Relaxed structures: P-4m2 HgCdTe2(001) [zincblende (100)] on I41/amd Mg2NF(001)

4 cells of HgCdTe2(001) on 5 of Mg2NF(001), with [100] along [120]; the film is strained by +0.8% and +0.8% in the plane and −1.2% along its normal. The learned potential PET-MAD placed the film on the substrate, for up to three pairs of terminations. DFT then relaxed up to 6 Å on each side of the interface, with the rest of the substrate held and the rest of the film rigid, and the same atoms of each slab alone.

The interface (16 Cd, 40 F, 16 Hg, 80 Mg, 40 N and 32 Te atoms), relaxed in r2SCAN+rVV10:
224
Lattice="4.1561 8.3123 0 -8.3123 4.1561 0 0 0 57.6" pbc="T T F"
Mg -2.082 2.078 6.795
Mg -6.238 6.234 6.795
Mg -2.082 6.234 6.795
Mg 2.074 6.234 6.795
Mg -2.082 10.39 6.795
F -0.002 2.078 6.856
F -4.158 6.234 6.856
F -0.002 6.234 6.856
F -4.158 10.39 6.856
F -0.002 10.39 6.856
N -6.238 4.156 7.125
N -2.082 4.156 7.125
N 2.074 4.156 7.125
N -2.082 8.312 7.125
N 2.074 8.312 7.125
Mg -4.159 4.154 7.383
Mg -0.003 4.154 7.383
Mg -4.159 8.31 7.383
Mg -0.003 8.31 7.383
Mg 4.153 8.31 7.383
Mg -6.236 4.155 9.222
Mg -2.08 4.155 9.222
Mg 2.076 4.155 9.222
Mg -2.08 8.312 9.222
Mg 2.076 8.312 9.222
N -4.158 4.156 9.598
N -0.002 4.156 9.598
N -4.158 8.312 9.598
N -0.001 8.312 9.598
N 4.155 8.312 9.598
F -2.08 2.076 9.655
F -6.236 6.233 9.655
F -2.079 6.233 9.655
F 2.077 6.233 9.655
F -2.08 10.389 9.655
Mg -0.002 2.077 9.987
Mg -4.158 6.234 9.987
Mg -0.002 6.233 9.987
Mg -4.158 10.39 9.987
Mg -0.002 10.39 9.987
Mg 0 0 11.729
Mg -4.156 4.156 11.729
Mg 0 4.156 11.729
Mg -4.156 8.312 11.729
Mg 0 8.312 11.729
N -4.156 2.078 12.098
N 0 2.078 12.098
F -6.234 4.156 12.098
F -2.078 4.156 12.098
F 2.078 4.156 12.098
N -4.156 6.234 12.098
N 0 6.234 12.098
F -2.078 8.312 12.098
F 2.078 8.312 12.098
N -4.156 10.39 12.098
Mg -2.078 2.078 12.467
Mg -6.234 6.234 12.467
Mg -2.078 6.234 12.467
Mg 2.078 6.234 12.467
Mg -2.078 10.39 12.467
Mg -4.156 2.078 14.226
Mg 0 2.078 14.226
Mg -4.156 6.234 14.226
Mg 0 6.234 14.226
Mg -4.156 10.39 14.226
F 0 0 14.595
N -2.078 2.078 14.595
F -4.156 4.156 14.595
F 0 4.156 14.595
N -6.234 6.234 14.595
N -2.078 6.234 14.595
N 2.078 6.234 14.595
F -4.156 8.312 14.595
F 0 8.312 14.595
N -2.078 10.39 14.595
Mg -6.234 4.156 14.963
Mg -2.078 4.156 14.963
Mg 2.078 4.156 14.963
Mg -2.078 8.312 14.963
Mg 2.078 8.312 14.963
Mg -2.078 2.078 16.723
Mg -6.234 6.234 16.723
Mg -2.078 6.234 16.723
Mg 2.078 6.234 16.723
Mg -2.078 10.39 16.723
F -4.156 2.078 17.091
F 0 2.078 17.091
N -6.234 4.156 17.091
N -2.078 4.156 17.091
N 2.078 4.156 17.091
F -4.156 6.234 17.091
F 0 6.234 17.091
N -2.078 8.312 17.091
N 2.078 8.312 17.091
F -4.156 10.39 17.091
Mg 0 0 17.46
Mg -4.156 4.156 17.46
Mg 0 4.156 17.46
Mg -4.156 8.312 17.46
Mg 0 8.312 17.46
Mg -6.234 4.156 19.219
Mg -2.078 4.156 19.219
Mg 2.078 4.156 19.219
Mg -2.078 8.312 19.219
Mg 2.078 8.312 19.219
N 0 0 19.588
F -2.078 2.078 19.588
N -4.156 4.156 19.588
N 0 4.156 19.588
F -6.234 6.234 19.588
F -2.078 6.234 19.588
F 2.078 6.234 19.588
N -4.156 8.312 19.588
N 0 8.312 19.588
F -2.078 10.39 19.588
Mg -4.156 2.078 19.957
Mg 0 2.078 19.957
Mg -4.156 6.234 19.957
Mg 0 6.234 19.957
Mg -4.156 10.39 19.957
Mg 0.005 4.16 21.718
Mg -4.156 8.312 21.682
Mg -0.004 8.308 21.717
Mg -4.174 4.167 21.753
Mg -4.138 12.458 21.752
F 2.068 4.138 21.965
F -2.068 8.331 21.963
N -4.137 2.072 22.104
N -0.019 2.084 22.104
F -6.234 4.156 22.052
N 0 6.235 22.074
N -4.156 6.252 22.083
N -4.156 10.373 22.083
Mg -2.078 2.078 22.445
F -2.079 4.148 22.36
Mg 2.081 6.163 22.445
Mg -2.081 6.307 22.445
F 2.08 8.321 22.357
Mg -6.227 6.246 22.469
Mg -2.085 10.379 22.469
Mg 0.045 2.08 24.279
Mg 0 6.235 24.269
Mg -4.158 6.288 24.277
Mg -4.153 10.338 24.276
Mg -0.044 10.389 24.277
F -4.138 4.157 24.488
N 2.077 6.178 24.523
N -2.077 6.292 24.523
F 4.139 8.312 24.494
N -2.078 2.078 24.625
N -6.225 6.246 24.589
N -2.087 10.379 24.589
F -0.05 4.142 24.679
Mg -2.099 4.25 24.657
Mg 2.1 8.22 24.663
F 0.05 8.327 24.684
F -4.157 8.313 24.895
Mg -6.233 4.157 25.033
Mg 2.055 4.162 25.051
Mg -2.055 8.307 25.054
Hg -2.085 2.086 26.917
Te 0.182 0.843 27.918
Te -4.351 3.336 27.914
Te 1.711 5.213 28.041
Te -1.729 7.282 28.042
Hg -4.165 8.326 28.001
Cd 0.963 2.95 29.649
Cd -3.059 5.168 29.609
Cd 3.039 7.326 29.611
Cd -0.981 9.546 29.649
Te -5.158 6.234 31.235
Te -3.172 10.418 31.235
Te -1.03 4.14 31.266
Te 1.011 8.356 31.266
Hg -2.087 2.092 32.866
Hg -6.243 4.17 32.866
Hg -0.009 6.248 32.866
Hg -4.165 8.326 32.866
Te -0.009 1.053 34.492
Te -4.165 3.131 34.492
Te 2.069 5.209 34.492
Te -2.087 7.287 34.492
Cd 1.03 3.131 36.105
Cd -3.126 5.209 36.105
Cd 3.108 7.287 36.105
Cd -1.048 9.365 36.105
Te -1.048 4.17 37.717
Te -5.204 6.248 37.717
Te 1.03 8.326 37.717
Te -3.126 10.404 37.717
Hg -2.087 2.092 39.344
Hg -6.243 4.17 39.344
Hg -0.009 6.248 39.344
Hg -4.165 8.326 39.344
Te -0.009 1.053 40.97
Te -4.165 3.131 40.97
Te 2.069 5.209 40.97
Te -2.087 7.287 40.97
Cd 1.03 3.131 42.583
Cd -3.126 5.209 42.583
Cd 3.108 7.287 42.583
Cd -1.048 9.365 42.583
Te -1.048 4.17 44.195
Te -5.204 6.248 44.195
Te 1.03 8.326 44.195
Te -3.126 10.404 44.195
Hg -2.087 2.092 45.822
Hg -6.243 4.17 45.822
Hg -0.009 6.248 45.822
Hg -4.165 8.326 45.822
Te 0.002 1.048 47.448
Te -2.076 7.282 47.448
Te -4.177 3.138 47.451
Te 2.057 5.216 47.451
Cd 1.024 3.134 49.063
Cd -3.127 5.211 49.064
Cd 3.107 7.289 49.064
Cd -1.054 9.368 49.063
Te -1.186 3.897 50.747
Te -5.066 6.532 50.739
Te 1.169 8.61 50.739
Te -3.264 10.131 50.747
Hg -6.234 4.171 50.852
Hg 0 6.249 50.852

The strained slab of P-4m2 HgCdTe2(001) [zincblende (100)] alone (16 Cd, 16 Hg and 32 Te atoms), relaxed in r2SCAN+rVV10:
64
Lattice="4.1561 8.3123 0 -8.3123 4.1561 0 0 0 38.4" pbc="T T F"
Hg -2.087 2.096 7.688
Hg -4.165 8.33 7.689
Te 0.279 0.916 7.801
Te -4.45 3.281 7.803
Te 1.784 5.359 7.803
Te -1.799 7.151 7.801
Cd 1.032 3.137 9.476
Cd -3.123 5.216 9.476
Cd 3.112 7.294 9.476
Cd -1.046 9.371 9.476
Te -1.052 4.162 11.105
Te -5.195 6.266 11.105
Te 1.039 8.344 11.105
Te -3.13 10.396 11.105
Hg -2.083 2.095 12.723
Hg -6.239 4.173 12.723
Hg -0.005 6.252 12.723
Hg -4.161 8.33 12.723
Te -0.005 1.056 14.349
Te -4.161 3.135 14.349
Te 2.073 5.212 14.349
Te -2.083 7.291 14.349
Cd 1.034 3.135 15.962
Cd -3.122 5.213 15.962
Cd 3.112 7.291 15.962
Cd -1.044 9.369 15.962
Te -1.044 4.173 17.574
Te -5.2 6.252 17.574
Te 1.034 8.33 17.574
Te -3.122 10.408 17.574
Hg -2.083 2.095 19.201
Hg -6.239 4.173 19.201
Hg -0.005 6.252 19.201
Hg -4.161 8.33 19.201
Te -0.005 1.056 20.827
Te -4.161 3.135 20.827
Te 2.073 5.212 20.827
Te -2.083 7.291 20.827
Cd 1.034 3.135 22.44
Cd -3.122 5.213 22.44
Cd 3.112 7.291 22.44
Cd -1.044 9.369 22.44
Te -1.044 4.173 24.052
Te -5.2 6.252 24.052
Te 1.034 8.33 24.052
Te -3.122 10.408 24.052
Hg -2.083 2.095 25.679
Hg -6.239 4.173 25.679
Hg -0.005 6.252 25.679
Hg -4.161 8.33 25.679
Te 0.005 1.052 27.305
Te -4.173 3.142 27.308
Te 2.061 5.22 27.308
Te -2.073 7.286 27.305
Cd 1.028 3.138 28.92
Cd -3.123 5.215 28.921
Cd 3.111 7.293 28.921
Cd -1.05 9.372 28.92
Te -1.183 3.901 30.604
Te -5.062 6.536 30.596
Te 1.172 8.614 30.596
Te -3.261 10.135 30.604
Hg -6.23 4.175 30.709
Hg 0.004 6.253 30.709
